Relaxed point defects in ZnS2F2O6 (R-3)

Each is one defect in a periodic cell, named by the atoms that it adds and removes. Nearby atoms may have rearranged, and its site needn't be the most stable one. Unless it was free, the lattice is the bulk crystal's, which may come from another functional.

One F vacancy (F27O84S28Zn14, charge +1), relaxed in r2SCAN+rVV10:
153
Lattice="9.834 8.5165 0 -2.4585 12.7748 0 2.4585 7.0971 13.709" pbc="T T T"
Zn 2.447 4.253 0.022
Zn 0.013 8.508 0.024
Zn 4.921 8.502 0.019
Zn 2.468 12.768 0.001
Zn 4.912 17.019 0.008
O 0.799 4.514 1.237
O 3.521 5.542 1.244
O 0.583 6.935 1.246
O 5.51 6.94 1.243
O 3.269 8.785 1.239
O 8.202 8.778 1.237
O 1.065 9.809 1.24
O 5.991 9.793 1.229
O 3.053 11.206 1.23
O 7.971 11.198 1.222
O 0.806 13.041 1.216
O 5.721 13.033 1.214
O -1.404 14.053 1.213
O 3.519 14.06 1.218
O 8.429 14.054 1.226
O 0.579 15.46 1.237
O 5.508 15.453 1.221
O 3.266 17.295 1.233
O 8.194 17.305 1.242
O 5.984 18.313 1.226
O 7.963 19.727 1.225
S -0.007 14.181 1.548
S 4.916 14.181 1.55
S -0.01 5.661 1.567
S 4.919 5.667 1.573
S 2.463 9.934 1.567
S 7.388 9.924 1.555
S 7.379 18.45 1.556
F -0.019 5.652 3.133
F 4.927 5.668 3.14
F 2.464 9.941 3.133
F 7.395 9.926 3.127
F -0.026 14.163 3.12
F 4.916 14.175 3.115
F 7.374 18.472 3.127
F 2.489 4.234 3.762
F -0.028 8.49 3.768
F 4.911 8.546 3.765
F 2.47 12.775 3.776
F 7.347 12.766 3.778
F 4.924 16.998 3.778
S 2.484 4.244 5.316
S -0.02 8.484 5.321
S 4.897 8.535 5.319
S 2.456 12.764 5.33
S 7.366 12.764 5.332
S 4.913 17.015 5.331
O 6.756 19.995 5.499
S 7.37 21.275 5.505
O 8.786 21.385 5.481
O 6.567 22.446 5.488
O 1.66 5.376 5.648
O 4.329 7.255 5.651
O 1.371 8.631 5.659
O 6.296 8.676 5.663
O 4.086 9.674 5.667
O 1.844 11.502 5.661
O 6.768 11.491 5.665
O 3.845 12.881 5.689
O 8.765 12.868 5.659
O 1.651 13.921 5.655
O 6.57 13.91 5.686
O -0.549 15.735 5.658
O 9.229 15.73 5.669
O 4.317 15.754 5.687
O 6.315 17.133 5.666
O 1.418 17.151 5.667
O 8.989 18.141 5.662
O 4.124 18.177 5.655
Zn 2.427 9.925 6.876
Zn 4.912 14.181 6.888
Zn 9.845 14.162 6.868
Zn 2.465 18.466 6.867
Zn 7.161 9.986 6.959
Zn 0.16 14.326 6.955
Zn 7.415 18.23 6.954
O 8.388 19.78 7.908
O 5.561 21.147 7.919
O 8.16 22.907 7.902
O 8.434 11.17 8.024
O 0.546 12.636 8.026
O 5.757 18.734 8.031
O 3.282 5.955 8.078
O 1.061 6.931 8.079
O 3.018 8.368 8.079
O 0.74 10.215 8.071
O 3.431 11.254 8.118
O 5.457 12.601 8.114
O 10.431 12.55 8.054
O 8.195 14.369 8.116
O 3.271 14.502 8.114
O 6.011 15.445 8.111
O 3.114 16.932 8.115
O 3.562 19.774 8.059
O 5.606 10.186 8.2
O 1.104 15.578 8.194
O 8.024 16.788 8.201
S 4.964 19.895 8.35
S 9.767 19.888 8.348
S 7.377 24.049 8.34
S 2.454 7.085 8.419
S 4.817 11.366 8.488
S 7.401 15.512 8.486
S 2.52 15.674 8.485
F 9.661 19.911 9.896
F 5.022 19.972 9.899
F 7.418 23.952 9.889
F 2.455 7.084 9.974
F 4.794 11.404 10.039
F 7.379 15.469 10.038
F 2.561 15.674 10.036
F 2.445 9.93 10.595
F 4.918 14.189 10.623
F 9.837 14.167 10.599
F 2.481 18.442 10.597
F 7.362 18.411 10.592
F 4.892 22.728 10.599
F 9.872 22.718 10.601
S 2.45 9.93 12.161
S 4.922 14.186 12.189
S 9.834 14.176 12.165
S 2.473 18.443 12.163
S 7.374 18.431 12.16
S 4.906 22.712 12.167
S 9.845 22.705 12.169
O 1.856 8.658 12.493
O 3.845 10.053 12.498
O 1.643 11.078 12.491
O 6.555 11.078 12.513
O 4.321 12.918 12.519
O 9.245 12.904 12.499
O 1.403 14.311 12.521
O 6.32 14.3 12.519
O 11.232 14.301 12.496
O 4.124 15.339 12.524
O 9.029 15.324 12.496
O 1.88 17.174 12.5
O 6.787 17.162 12.508
O 3.869 18.57 12.497
O 8.773 18.562 12.481
O 1.665 19.593 12.487
O 6.569 19.583 12.481
O 4.326 21.434 12.494
O 9.249 21.429 12.479
O 6.307 22.838 12.485
O 9.031 23.848 12.497
Zn 0.004 19.86 13.685
Zn 9.828 19.86 13.704
